Relaxed structures: Fm-3m Pt(111) on Pm-3m HoTl(100)

15 cells of Pt(111) on 7 of HoTl(100), with [01-1] along [012]; the film is strained by +0.3% and −3.5% in the plane and +2.2% along its normal. The learned potential PET-MAD placed the film on the substrate, for up to three pairs of terminations. DFT then relaxed up to 6 Å on each side of the interface, with the rest of the substrate held and the rest of the film rigid, and the same atoms of each slab alone.

The interface (Ho28Pt90Tl28), relaxed in r2SCAN+rVV10:
146
Lattice="3.7311 7.4621 0 -11.1932 3.7311 0 0 0 40.32" pbc="T T F"
Tl -1.864 1.862 6.533
Tl -9.326 5.593 6.533
Tl -5.595 5.593 6.533
Tl -1.864 5.593 6.533
Tl 1.867 5.593 6.533
Tl -5.595 9.324 6.533
Tl -1.864 9.324 6.533
Ho 0.001 0 8.266
Ho -7.461 3.731 8.266
Ho -3.73 3.731 8.266
Ho 0.001 3.731 8.266
Ho -7.461 7.462 8.266
Ho -3.73 7.462 8.266
Ho 0.001 7.462 8.266
Tl -5.59 1.87 10.118
Tl -1.859 1.87 10.118
Tl -9.321 5.601 10.118
Tl -5.59 5.601 10.118
Tl -1.859 5.601 10.118
Tl 1.873 5.601 10.118
Tl -5.59 9.332 10.118
Ho 0 0 12.062
Ho -7.462 3.731 12.062
Ho -3.731 3.731 12.062
Ho 0 3.731 12.062
Ho -7.462 7.462 12.062
Ho -3.731 7.462 12.062
Ho 0 7.462 12.062
Tl -5.597 1.866 13.927
Tl -1.865 1.865 13.927
Tl -9.328 5.597 13.927
Tl -5.597 5.597 13.927
Tl -1.865 5.597 13.927
Tl 1.866 5.597 13.927
Tl -5.597 9.328 13.927
Ho -0.022 0.012 15.835
Ho -7.45 3.715 15.837
Ho -0.064 3.796 15.847
Ho -3.67 7.395 15.849
Ho -7.476 7.459 15.828
Ho -3.712 3.749 15.869
Ho -0.013 7.438 15.871
Tl -9.363 5.632 17.641
Tl -5.593 9.276 17.624
Tl -1.844 1.919 17.717
Tl -5.601 5.631 17.692
Tl 1.856 5.559 17.715
Tl -1.873 9.271 17.7
Tl -1.849 5.61 17.911
Ho -7.498 3.752 19.644
Ho -7.433 11.112 19.67
Ho -3.832 3.78 19.756
Ho -7.47 7.432 19.813
Ho 0.115 7.465 19.803
Ho 0.117 3.734 19.874
Ho -3.864 7.492 19.861
Pt -1.874 5.637 20.769
Pt -5.83 2.813 21.713
Pt -1.629 0.755 21.784
Pt -10.027 4.815 21.78
Pt -4.868 9.958 21.753
Pt -7.305 5.117 21.932
Pt -4.507 5.292 21.941
Pt 0.769 5.758 21.946
Pt -7.601 9.654 21.924
Pt -8.953 7.281 22.016
Pt -5.992 7.507 22.03
Pt -3.098 2.978 22.179
Pt -0.474 3.226 22.344
Pt -0.681 8.023 22.264
Pt -3.305 7.765 22.377
Pt -0.175 0.162 24.279
Pt -8.656 4.144 24.272
Pt -5.906 4.396 24.296
Pt -3.143 4.651 24.369
Pt -0.429 4.906 24.426
Pt 2.308 5.142 24.369
Pt -7.41 6.626 24.408
Pt 0.829 7.368 24.412
Pt -6.14 9.127 24.361
Pt -3.416 9.429 24.442
Pt -4.445 2.171 24.484
Pt -1.718 2.347 24.549
Pt 1.062 2.624 24.493
Pt -4.688 6.844 24.504
Pt -1.923 7.087 24.539
Pt -7.225 3.511 26.701
Pt -4.499 3.752 26.726
Pt -1.74 3.998 26.742
Pt -8.705 5.723 26.734
Pt -5.991 5.971 26.742
Pt 2.26 6.729 26.688
Pt -7.452 8.227 26.727
Pt -4.735 8.479 26.746
Pt -6.209 10.714 26.672
Pt -3.002 1.493 26.789
Pt -0.247 1.734 26.772
Pt 1.018 4.246 26.754
Pt -3.248 6.214 26.771
Pt -0.488 6.471 26.759
Pt -2.008 8.727 26.776
Pt -1.577 0.867 29.033
Pt -5.805 2.857 29.033
Pt -3.069 3.106 29.033
Pt -0.333 3.354 29.033
Pt -10.034 4.847 29.033
Pt -7.297 5.096 29.033
Pt -4.561 5.344 29.033
Pt -1.825 5.593 29.033
Pt 0.911 5.842 29.033
Pt -8.79 7.334 29.033
Pt -6.054 7.583 29.033
Pt -3.318 7.832 29.033
Pt -0.581 8.08 29.033
Pt -7.546 9.822 29.033
Pt -4.81 10.07 29.033
Pt -0.166 0.2 31.335
Pt -4.394 2.19 31.335
Pt -1.658 2.439 31.335
Pt 1.078 2.688 31.335
Pt -8.623 4.18 31.335
Pt -5.887 4.429 31.335
Pt -3.15 4.678 31.335
Pt -0.414 4.926 31.335
Pt 2.322 5.175 31.335
Pt -7.379 6.668 31.335
Pt -4.643 6.916 31.335
Pt -1.907 7.165 31.335
Pt 0.829 7.414 31.335
Pt -6.135 9.155 31.335
Pt -3.399 9.404 31.335
Pt -2.989 1.525 33.678
Pt -0.253 1.774 33.678
Pt -7.218 3.515 33.678
Pt -4.482 3.764 33.678
Pt -1.746 4.013 33.678
Pt 0.99 4.261 33.678
Pt -8.71 5.754 33.678
Pt -5.974 6.002 33.678
Pt -3.238 6.251 33.678
Pt -0.502 6.5 33.678
Pt 2.234 6.749 33.678
Pt -7.467 8.241 33.678
Pt -4.731 8.49 33.678
Pt -1.994 8.739 33.678
Pt -6.223 10.728 33.678

The strained slab of Fm-3m Pt(111) alone (Pt90), relaxed in r2SCAN+rVV10:
90
Lattice="3.7311 7.4621 0 -11.1932 3.7311 0 0 0 25.6" pbc="T T F"
Pt -1.411 0.925 7.044
Pt -5.639 2.914 7.044
Pt -2.903 3.163 7.043
Pt -0.167 3.412 7.043
Pt -9.867 4.905 7.043
Pt -7.131 5.153 7.044
Pt -4.395 5.402 7.043
Pt -1.659 5.651 7.043
Pt 1.077 5.9 7.043
Pt -8.624 7.392 7.043
Pt -5.888 7.641 7.044
Pt -3.151 7.889 7.044
Pt -0.416 8.138 7.044
Pt -7.38 9.879 7.044
Pt -4.644 10.128 7.043
Pt -0.063 0.22 9.374
Pt -4.292 2.209 9.374
Pt -1.556 2.458 9.374
Pt 1.18 2.707 9.374
Pt -8.521 4.199 9.374
Pt -5.785 4.448 9.374
Pt -3.048 4.697 9.374
Pt -0.312 4.946 9.374
Pt 2.424 5.194 9.374
Pt -7.277 6.687 9.374
Pt -4.541 6.936 9.374
Pt -1.805 7.184 9.374
Pt 0.932 7.433 9.374
Pt -6.033 9.174 9.374
Pt -3.297 9.423 9.374
Pt -2.937 1.516 11.665
Pt -0.201 1.764 11.665
Pt -7.165 3.506 11.665
Pt -4.429 3.754 11.665
Pt -1.693 4.003 11.665
Pt 1.043 4.252 11.665
Pt -8.658 5.744 11.665
Pt -5.922 5.993 11.666
Pt -3.186 6.242 11.665
Pt -0.45 6.49 11.665
Pt 2.287 6.739 11.666
Pt -7.414 8.232 11.665
Pt -4.678 8.48 11.665
Pt -1.942 8.729 11.666
Pt -6.17 10.719 11.666
Pt -1.569 0.844 13.955
Pt -5.797 2.834 13.955
Pt -3.061 3.083 13.955
Pt -0.325 3.331 13.955
Pt -10.026 4.824 13.955
Pt -7.29 5.072 13.955
Pt -4.554 5.321 13.955
Pt -1.817 5.57 13.955
Pt 0.919 5.819 13.955
Pt -8.782 7.311 13.955
Pt -6.046 7.56 13.955
Pt -3.31 7.809 13.955
Pt -0.574 8.057 13.955
Pt -7.538 9.798 13.955
Pt -4.802 10.047 13.955
Pt -0.158 0.177 16.257
Pt -4.386 2.167 16.257
Pt -1.65 2.416 16.257
Pt 1.086 2.665 16.257
Pt -8.615 4.157 16.257
Pt -5.879 4.406 16.257
Pt -3.143 4.654 16.257
Pt -0.407 4.903 16.257
Pt 2.329 5.152 16.257
Pt -7.371 6.644 16.257
Pt -4.635 6.893 16.257
Pt -1.899 7.142 16.257
Pt 0.837 7.391 16.257
Pt -6.128 9.132 16.257
Pt -3.392 9.38 16.257
Pt -2.982 1.502 18.6
Pt -0.246 1.751 18.6
Pt -7.21 3.492 18.6
Pt -4.474 3.741 18.6
Pt -1.738 3.989 18.6
Pt 0.998 4.238 18.6
Pt -8.703 5.731 18.6
Pt -5.966 5.979 18.6
Pt -3.23 6.228 18.6
Pt -0.494 6.477 18.6
Pt 2.242 6.726 18.6
Pt -7.459 8.218 18.6
Pt -4.723 8.467 18.6
Pt -1.987 8.715 18.6
Pt -6.215 10.705 18.6
